Relaxed surfaces of Ti2CoNi (P4/mmm)

Miller indices refer to the conventional cell with roughly a = 3.0 Å, c = 6.0 Å. A slab's termination, or an adsorbate's site, needn't be the most stable one. Unless it was free, the lattice is the bulk crystal's, which may come from another functional.

A (110) slab with H added as an adsorbate (16 Co, 1 H, 16 Ni and 32 Ti atoms, net moment 0.8 μB), relaxed in RPBE with the first 32 atoms held:
65
Lattice="8.5171 0 0 0 12.2148 0 0 0 21.0879" pbc="T T F"
Ti 2.129 1.465 6.083
Ti 6.388 1.465 6.083
Ti 2.129 4.643 6.083
Ti 6.388 4.643 6.083
Ti 2.129 7.572 6.083
Ti 6.388 7.572 6.083
Ti 2.129 10.75 6.083
Ti 6.388 10.75 6.083
Ni 0 3.054 6.327
Ni 4.259 3.054 6.327
Ni 0 9.161 6.327
Ni 4.259 9.161 6.327
Co 0 0 6.371
Co 4.259 0 6.371
Co 0 6.107 6.371
Co 4.259 6.107 6.371
Co 2.129 0 8.229
Co 6.388 0 8.229
Ti 0 1.515 8.229
Ti 4.259 1.515 8.229
Ni 2.129 3.054 8.229
Ni 6.388 3.054 8.229
Ti 0 4.593 8.229
Ti 4.259 4.593 8.229
Co 2.129 6.107 8.229
Co 6.388 6.107 8.229
Ti 0 7.622 8.229
Ti 4.259 7.622 8.229
Ni 2.129 9.161 8.229
Ni 6.388 9.161 8.229
Ti 0 10.7 8.229
Ti 4.259 10.7 8.229
Co 4.257 0 10.393
Co 8.515 -0.001 10.397
Ti 2.126 1.506 10.385
Ti 6.386 1.508 10.382
Ti 2.131 4.59 10.381
Ti 6.38 4.603 10.383
Co 0.029 6.104 10.427
Co 4.211 6.109 10.432
Ti 2.13 7.623 10.383
Ti 6.38 7.611 10.383
Ti 2.127 10.707 10.385
Ti 6.385 10.706 10.382
Ni 4.263 3.048 10.565
Ni 8.502 3.059 10.554
Ni 4.262 9.163 10.564
Ni 8.501 9.156 10.554
Co 2.132 -0.001 12.244
Co 6.381 0 12.243
Co 6.376 6.107 12.237
Ni 2.127 3.047 12.295
Ni 6.394 3.053 12.3
Co 2.213 6.106 12.31
Ni 2.127 9.169 12.296
Ni 6.394 9.162 12.3
Ti 4.26 1.464 12.562
Ti 8.51 1.468 12.557
Ti 4.27 4.628 12.571
Ti 8.502 4.631 12.563
Ti 4.268 7.585 12.57
Ti 8.501 7.584 12.563
Ti 8.509 10.743 12.557
Ti 4.26 10.751 12.561
H 1.045 6.109 13.516

A (110) slab with H added as an adsorbate (16 Co, 1 H, 16 Ni and 32 Ti atoms), relaxed in RPBE with the first 32 atoms held:
65
Lattice="8.5171 0 0 0 12.2148 0 0 0 21.0879" pbc="T T F"
Ti 2.129 1.465 6.083
Ti 6.388 1.465 6.083
Ti 2.129 4.643 6.083
Ti 6.388 4.643 6.083
Ti 2.129 7.572 6.083
Ti 6.388 7.572 6.083
Ti 2.129 10.75 6.083
Ti 6.388 10.75 6.083
Ni 0 3.054 6.327
Ni 4.259 3.054 6.327
Ni 0 9.161 6.327
Ni 4.259 9.161 6.327
Co 0 0 6.371
Co 4.259 0 6.371
Co 0 6.107 6.371
Co 4.259 6.107 6.371
Co 2.129 0 8.229
Co 6.388 0 8.229
Ti 0 1.515 8.229
Ti 4.259 1.515 8.229
Ni 2.129 3.054 8.229
Ni 6.388 3.054 8.229
Ti 0 4.593 8.229
Ti 4.259 4.593 8.229
Co 2.129 6.107 8.229
Co 6.388 6.107 8.229
Ti 0 7.622 8.229
Ti 4.259 7.622 8.229
Ni 2.129 9.161 8.229
Ni 6.388 9.161 8.229
Ti 0 10.7 8.229
Ti 4.259 10.7 8.229
Co 4.259 0.008 10.392
Ti 2.114 1.505 10.382
Ti 6.39 1.505 10.379
Ti 2.117 4.603 10.383
Ti 6.387 4.604 10.379
Co 4.257 6.102 10.399
Co 8.505 6.117 10.39
Ti 2.129 7.614 10.389
Ti 6.369 7.624 10.386
Ti 2.133 10.706 10.385
Ti 6.367 10.696 10.384
Co 8.506 12.204 10.386
Ni 4.248 3.062 10.539
Ni 0.004 9.156 10.548
Ni 8.506 3.054 10.575
Ni 4.198 9.158 10.667
Co 2.128 0.012 12.232
Co 6.387 0 12.235
Co 2.127 6.092 12.237
Co 6.384 6.107 12.24
Ni 2.118 3.053 12.301
Ni 6.381 3.055 12.302
Ni 6.354 9.161 12.298
Ni 2.133 9.169 12.379
Ti 4.255 1.484 12.552
Ti 8.503 1.463 12.563
Ti 4.256 4.627 12.562
Ti 8.502 4.641 12.561
Ti 0.006 7.596 12.576
Ti 4.268 7.555 12.578
Ti 0.002 10.727 12.568
Ti 4.269 10.775 12.581
H 0.878 9.164 13.542

A (110) slab with H added as an adsorbate (16 Co, 1 H, 16 Ni and 32 Ti atoms), relaxed in RPBE with the first 32 atoms held:
65
Lattice="8.5171 0 0 0 12.2148 0 0 0 21.0879" pbc="T T F"
Ti 2.129 1.465 6.083
Ti 6.388 1.465 6.083
Ti 2.129 4.643 6.083
Ti 6.388 4.643 6.083
Ti 2.129 7.572 6.083
Ti 6.388 7.572 6.083
Ti 2.129 10.75 6.083
Ti 6.388 10.75 6.083
Ni 0 3.054 6.327
Ni 4.259 3.054 6.327
Ni 0 9.161 6.327
Ni 4.259 9.161 6.327
Co 0 0 6.371
Co 4.259 0 6.371
Co 0 6.107 6.371
Co 4.259 6.107 6.371
Co 2.129 0 8.229
Co 6.388 0 8.229
Ti 0 1.515 8.229
Ti 4.259 1.515 8.229
Ni 2.129 3.054 8.229
Ni 6.388 3.054 8.229
Ti 0 4.593 8.229
Ti 4.259 4.593 8.229
Co 2.129 6.107 8.229
Co 6.388 6.107 8.229
Ti 0 7.622 8.229
Ti 4.259 7.622 8.229
Ni 2.129 9.161 8.229
Ni 6.388 9.161 8.229
Ti 0 10.7 8.229
Ti 4.259 10.7 8.229
Co 4.259 0.009 10.4
Ti 2.122 1.507 10.387
Ti 6.395 1.507 10.387
Ti 2.115 4.599 10.385
Ti 6.402 4.599 10.385
Co 0 6.113 10.376
Co 4.259 6.087 10.403
Ti 2.123 7.61 10.384
Ti 6.394 7.61 10.384
Ti 2.116 10.712 10.383
Ti 6.401 10.712 10.383
Co 0 12.208 10.38
Ni 4.259 3.079 10.543
Ni 4.259 9.183 10.506
Ni 0 3.038 10.603
Ni 0 9.151 10.573
Co 2.112 6.104 12.238
Co 6.405 6.104 12.238
Co 2.113 12.213 12.239
Co 6.404 12.213 12.239
Ni 2.127 3.057 12.31
Ni 6.39 3.057 12.31
Ni 2.21 9.165 12.267
Ni 6.307 9.165 12.267
Ti 4.259 1.478 12.548
Ti 4.259 7.566 12.532
Ti 4.259 10.758 12.545
Ti 0 1.452 12.57
Ti 0 4.65 12.567
Ti 4.259 4.633 12.567
Ti 0 7.636 12.626
Ti 0 10.679 12.627
H 0 9.156 13.776

A (110) slab with OH added as an adsorbate (16 Co, 1 H, 16 Ni, 1 O and 32 Ti atoms), relaxed in RPBE with the first 32 atoms held:
66
Lattice="8.5171 0 0 0 12.2148 0 0 0 21.0879" pbc="T T F"
Ti 2.129 1.465 6.083
Ti 6.388 1.465 6.083
Ti 2.129 4.643 6.083
Ti 6.388 4.643 6.083
Ti 2.129 7.572 6.083
Ti 6.388 7.572 6.083
Ti 2.129 10.75 6.083
Ti 6.388 10.75 6.083
Ni 0 3.054 6.327
Ni 4.259 3.054 6.327
Ni 0 9.161 6.327
Ni 4.259 9.161 6.327
Co 0 0 6.371
Co 4.259 0 6.371
Co 0 6.107 6.371
Co 4.259 6.107 6.371
Co 2.129 0 8.229
Co 6.388 0 8.229
Ti 0 1.515 8.229
Ti 4.259 1.515 8.229
Ni 2.129 3.054 8.229
Ni 6.388 3.054 8.229
Ti 0 4.593 8.229
Ti 4.259 4.593 8.229
Co 2.129 6.107 8.229
Co 6.388 6.107 8.229
Ti 0 7.622 8.229
Ti 4.259 7.622 8.229
Ni 2.129 9.161 8.229
Ni 6.388 9.161 8.229
Ti 0 10.7 8.229
Ti 4.259 10.7 8.229
Co -0.001 0.029 10.365
Co 4.261 0.02 10.413
Ti 2.125 1.509 10.39
Ti 6.393 1.51 10.39
Ti 2.126 4.598 10.39
Ti 6.393 4.598 10.39
Co 0 6.078 10.364
Co 4.261 6.09 10.413
Ti 2.084 7.609 10.38
Ti 6.429 7.608 10.381
Ni 4.253 9.162 10.427
Ti 2.085 10.714 10.38
Ti 6.428 10.716 10.381
Ni 0 3.053 10.606
Ni 4.26 3.052 10.564
Ni 8.505 9.164 10.717
Co 2.098 6.115 12.241
Co 6.426 6.124 12.247
Ni 2.237 9.161 12.223
Ni 6.238 9.161 12.221
Co 2.1 12.207 12.242
Co 6.426 12.199 12.248
Ni 2.14 3.054 12.313
Ni 6.38 3.054 12.313
Ti 4.252 7.564 12.501
Ti 4.253 10.758 12.502
Ti 0 1.446 12.563
Ti 4.262 1.477 12.567
Ti 4.262 4.632 12.566
Ti 0 4.662 12.563
Ti 0.002 7.644 12.731
Ti 0 10.677 12.732
O 8.433 9.161 14.14
H 7.604 9.161 14.658

A (110) slab (16 Co, 16 Ni and 32 Ti atoms), relaxed in RPBE with the first 32 atoms held:
64
Lattice="8.5171 0 0 0 12.2148 0 0 0 21.0879" pbc="T T F"
Ti 2.129 1.465 6.083
Ti 6.388 1.465 6.083
Ti 2.129 4.643 6.083
Ti 6.388 4.643 6.083
Ti 2.129 7.572 6.083
Ti 6.388 7.572 6.083
Ti 2.129 10.75 6.083
Ti 6.388 10.75 6.083
Ni 0 3.054 6.327
Ni 4.259 3.054 6.327
Ni 0 9.161 6.327
Ni 4.259 9.161 6.327
Co 0 0 6.371
Co 4.259 0 6.371
Co 0 6.107 6.371
Co 4.259 6.107 6.371
Co 2.129 0 8.229
Co 6.388 0 8.229
Ti 0 1.515 8.229
Ti 4.259 1.515 8.229
Ni 2.129 3.054 8.229
Ni 6.388 3.054 8.229
Ti 0 4.593 8.229
Ti 4.259 4.593 8.229
Co 2.129 6.107 8.229
Co 6.388 6.107 8.229
Ti 0 7.622 8.229
Ti 4.259 7.622 8.229
Ni 2.129 9.161 8.229
Ni 6.388 9.161 8.229
Ti 0 10.7 8.229
Ti 4.259 10.7 8.229
Co 8.516 0.005 10.395
Ti 2.128 1.509 10.381
Ti 6.388 1.509 10.382
Ti 2.128 4.598 10.381
Ti 6.388 4.598 10.382
Co 4.258 6.114 10.394
Co 8.516 6.102 10.395
Ti 2.122 7.615 10.381
Ti 6.393 7.616 10.381
Ti 2.122 10.707 10.381
Ti 6.393 10.707 10.381
Co 4.258 12.21 10.395
Ni 4.258 3.053 10.566
Ni 8.515 3.054 10.576
Ni 4.257 9.161 10.552
Ni 8.515 9.162 10.594
Co 2.128 0 12.238
Co 6.388 -0.001 12.238
Co 2.128 6.107 12.238
Co 6.388 6.109 12.238
Ni 2.133 3.054 12.302
Ni 6.382 3.054 12.303
Ni 2.132 9.161 12.305
Ni 6.38 9.161 12.306
Ti -0.001 1.475 12.564
Ti 4.258 1.474 12.562
Ti -0.001 4.632 12.564
Ti 4.258 4.635 12.561
Ti 4.257 7.575 12.555
Ti 8.516 7.569 12.561
Ti 4.257 10.748 12.555
Ti 8.516 10.754 12.562
